Relaxed surfaces of PrAlO3 (R-3c)

Miller indices refer to the conventional cell with roughly a = 5.4 Å, c = 13.0 Å. A slab's termination, or an adsorbate's site, needn't be the most stable one. Unless it was free, the lattice is the bulk crystal's, which may come from another functional.

A (12-35) slab (16 Al, 48 O and 16 Pr atoms), relaxed in r2SCAN with the first 30 atoms held:
80
Lattice="5.3216 0 0 -2.629 13.9049 0 0 0 27.2435" pbc="T T F"
Al 0.095 13.377 11.655
Pr 0.079 5.137 12.019
O 2.74 5.35 11.958
O 1.537 12.238 12.139
O -1.124 12.025 12.199
Al 2.756 10.801 12.382
O -1.347 9.364 12.625
O 1.314 9.577 12.565
Pr 2.74 2.561 12.745
O 0.079 2.348 12.805
Al 0.095 8.225 13.108
O 2.74 0.198 13.411
Pr -2.55 13.89 13.471
O 1.537 7.086 13.592
O -1.124 6.873 13.652
Al 2.756 5.649 13.835
O 1.314 4.425 14.018
O 3.975 4.212 14.078
Pr 0.111 11.313 14.198
O 2.772 11.1 14.258
Al 0.095 3.073 14.561
Pr 2.772 8.737 14.924
O 0.111 8.951 14.864
O 1.537 1.934 15.045
O 4.198 1.721 15.105
Al 2.756 0.497 15.288
O 1.346 12.965 15.531
O -1.315 13.178 15.471
O 2.772 5.948 15.711
Pr 0.111 6.161 15.651
O 0.128 13.705 7.514
Al 0.067 12.112 8.138
O 2.814 3.737 8.438
O 1.42 11.037 8.378
O -1.366 11.141 8.363
Pr 0.005 4.035 8.632
Al 2.73 9.829 8.854
Pr 2.691 1.457 9.048
O 0.075 1.7 9.044
O 1.428 8.512 9.297
O -1.239 8.577 9.284
Al 0.066 7.264 9.581
O 1.279 5.797 9.691
O 4.09 5.908 9.657
Pr 2.707 12.799 9.821
O 0.106 12.678 9.931
Al 2.731 4.652 10.089
Pr 0.068 10.238 10.502
O 2.748 10.498 10.57
O 1.449 3.326 10.738
O 4.161 3.468 10.728
Al 0.059 2.006 10.922
O 3.932 0.826 11.138
O 1.273 0.6 11.205
Pr 2.736 7.682 11.171
O 0.095 7.507 11.389
Al 2.786 11.837 16.017
Pr 2.784 3.606 16.343
O 0.093 3.792 16.286
O 1.572 10.457 16.54
O -1.123 10.662 16.534
Al 0.135 9.305 16.721
Pr 0.128 0.969 17.045
O 1.375 7.862 17.031
O -1.256 7.993 17.026
O 2.757 0.818 17.108
Al 2.776 6.573 17.607
O 2.732 12.523 17.823
Pr 0.217 12.449 17.926
O 4.229 5.476 18.01
Al 0.12 4.013 18.073
O 1.414 5.373 18.054
O 1.367 2.673 18.387
O 4.118 2.741 18.375
Pr 2.836 9.696 18.391
Al 2.768 1.654 18.749
O 0.133 9.636 18.696
Pr 0.167 7.243 19.05
O 2.737 7.537 19.266
O 2.798 0.145 19.562

A (02-27) slab (16 Al, 48 O and 16 Pr atoms), relaxed in r2SCAN with the first 30 atoms held:
80
Lattice="5.3532 0 0 2.6766 13.8594 0 0 0 27.0328" pbc="T T F"
O 2.455 0.973 11.403
Pr 5.353 0.973 11.403
O 4.126 7.753 11.523
Al 5.353 9.183 11.765
O 6.581 10.613 12.007
Pr 2.677 3.533 12.127
O 5.575 3.533 12.127
O 3.904 10.313 12.247
Al 2.677 11.743 12.49
O 6.802 13.173 12.732
O 2.455 6.093 12.852
Pr 5.353 6.093 12.852
O 4.126 12.873 12.972
Al 2.677 0.444 13.214
O 3.904 1.874 13.456
Pr 2.677 8.654 13.576
O 5.575 8.654 13.576
O 1.228 1.574 13.696
Al 5.353 3.004 13.939
O 4.126 4.434 14.181
O 2.455 11.214 14.301
Pr 5.353 11.214 14.301
O 1.449 4.134 14.421
Al 2.677 5.564 14.663
O 3.904 6.994 14.906
Pr 2.677 13.774 15.025
O 5.575 13.774 15.025
O 6.581 6.695 15.145
Al 5.353 8.124 15.388
O 4.126 9.554 15.63
O 5.687 8.868 7.616
O 2.888 2.337 7.761
Pr 5.249 2.1 8.005
Al 5.356 10.408 8.304
O 5.201 4.533 8.405
O 3.962 11.469 8.4
Pr 2.738 4.571 8.694
O 6.738 11.416 8.747
O 1.199 0.321 9.012
Al 2.716 12.689 8.961
O 4.035 0.176 9.234
O 2.923 7.125 9.167
Pr 5.338 7.261 9.179
Al 2.645 1.449 9.448
O 1.389 2.863 9.842
Pr 2.675 9.726 9.994
O 5.089 9.697 9.986
O 4.087 2.688 10.052
Al 5.378 4.09 10.342
O 1.283 5.449 10.518
O 2.908 12.294 10.714
Pr 5.376 12.354 10.709
O 3.928 5.195 10.762
Al 2.688 6.642 11.023
O 6.777 8.038 11.222
O 5.163 2.438 15.707
Pr 2.665 2.41 15.901
O 6.798 9.257 15.865
Al 2.686 10.661 16.119
O 3.931 12.11 16.292
O 2.887 5.091 16.434
Pr 5.355 4.965 16.529
O 6.649 11.864 16.556
Al 5.392 13.24 16.965
O 1.331 0.703 17.192
Pr 2.662 7.528 17.201
O 5.094 7.578 17.155
O 4.168 0.544 17.374
Al 5.333 2.049 17.481
O 1.332 3.315 17.751
O 3.995 3.231 17.912
Pr 5.369 10.076 17.99
O 2.886 10.234 17.964
Al 2.722 4.553 18.183
O 1.38 5.866 18.445
Pr 2.803 12.629 18.41
O 5.138 12.404 18.646
O 3.943 5.854 18.749
Al 5.356 6.892 18.871
O 5.717 8.437 19.523
